Relaxed crystal structures

Y4Si3 (I-43d), relaxed in revTPSS:
{"group": "I-43d", "cell": {"a": 8.737}, "sites": [["Y", "16c", 0.0667, 0.0667, 0.0667], ["Si", "12a", 0.375, 0, 0.25]]}

YSe (Fm-3m), no spin, relaxed in r2SCAN:
{"group": "Fm-3m", "cell": {"a": 5.76}, "sites": [["Y", "4a", 0, 0, 0], ["Se", "4b", 0.5, 0.5, 0.5]]}

YS (Fm-3m), no spin, relaxed in r2SCAN:
{"group": "Fm-3m", "cell": {"a": 5.526}, "sites": [["Y", "4a", 0, 0, 0], ["S", "4b", 0.5, 0.5, 0.5]]}
